Relaxed crystal structures

La3NbS6 (R-3c), relaxed in r2SCAN+rVV10:
{"group": "R-3c", "cell": {"a": 11.016, "c": 12.925}, "sites": [["Nb", "6a", 0, 0, 0.25], ["S", "36f", 0.187, 0.0246, 0.1206], ["La", "18e", 0.3859, 0, 0.25]]}

La3NbS6 (R-3c), no spin, relaxed in r2SCAN+rVV10:
{"group": "R-3c", "cell": {"a": 10.981, "c": 12.842}, "sites": [["Nb", "6a", 0, 0, 0.25], ["S", "36f", 0.1857, 0.0246, 0.121], ["La", "18e", 0.386, 0, 0.25]]}

La3ScSe6 (R-3c), relaxed in r2SCAN+rVV10:
{"group": "R-3c", "cell": {"a": 11.559, "c": 13.58}, "sites": [["Sc", "6a", 0, 0, 0.25], ["Se", "36f", 0.1909, 0.0259, 0.1188], ["La", "18e", 0.3863, 0, 0.25]]}

Sr6Sb3P (R-3c), relaxed in r2SCAN+rVV10:
{"group": "R-3c", "cell": {"a": 12.797, "c": 15.163}, "sites": [["P", "6a", 0, 0, 0.25], ["Sr", "36f", 0.196, 0.028, 0.1216], ["Sb", "18e", 0.3913, 0, 0.25]]}

Sr6Sb3Cl (R-3c), relaxed in r2SCAN+rVV10:
{"group": "R-3c", "cell": {"a": 12.741, "c": 15.273}, "sites": [["Cl", "6a", 0, 0, 0.25], ["Sr", "36f", 0.1928, 0.0282, 0.1064], ["Sb", "18e", 0.3786, 0, 0.25]]}

Cs6PI3 (R-3c), relaxed in r2SCAN+rVV10:
{"group": "R-3c", "cell": {"a": 14.542, "c": 17.274}, "sites": [["P", "6a", 0, 0, 0.25], ["Cs", "36f", 0.1982, 0.0362, 0.1273], ["I", "18e", 0.4006, 0, 0.25]]}

Cs2P3 (R-3c), relaxed in r2SCAN+rVV10:
{"group": "R-3c", "cell": {"a": 14.233, "c": 11.713}, "sites": [["Cs", "6a", 0, 0, 0.25], ["P", "36f", 0.1724, 0.068, -0.0092], ["Cs", "18e", 0.2806, 0, 0.25]]}

Cs2As3 (R-3c), relaxed in r2SCAN+rVV10:
{"group": "R-3c", "cell": {"a": 14.844, "c": 11.925}, "sites": [["Cs", "6a", 0, 0, 0.25], ["As", "36f", 0.1818, 0.07, -0.0151], ["Cs", "18e", 0.2771, 0, 0.25]]}

K3LaP6 (R-3c), relaxed in r2SCAN+rVV10:
{"group": "R-3c", "cell": {"a": 13.774, "c": 9.716}, "sites": [["La", "6a", 0, 0, 0.25], ["P", "36f", 0.1762, 0.0607, -0.0367], ["K", "18e", 0.2811, 0, 0.25]]}

La3YSe6 (R-3c), relaxed in r2SCAN+rVV10:
{"group": "R-3c", "cell": {"a": 11.663, "c": 13.82}, "sites": [["Y", "6a", 0, 0, 0.25], ["Se", "36f", 0.1961, 0.0273, 0.1154], ["La", "18e", 0.3852, 0, 0.25]]}
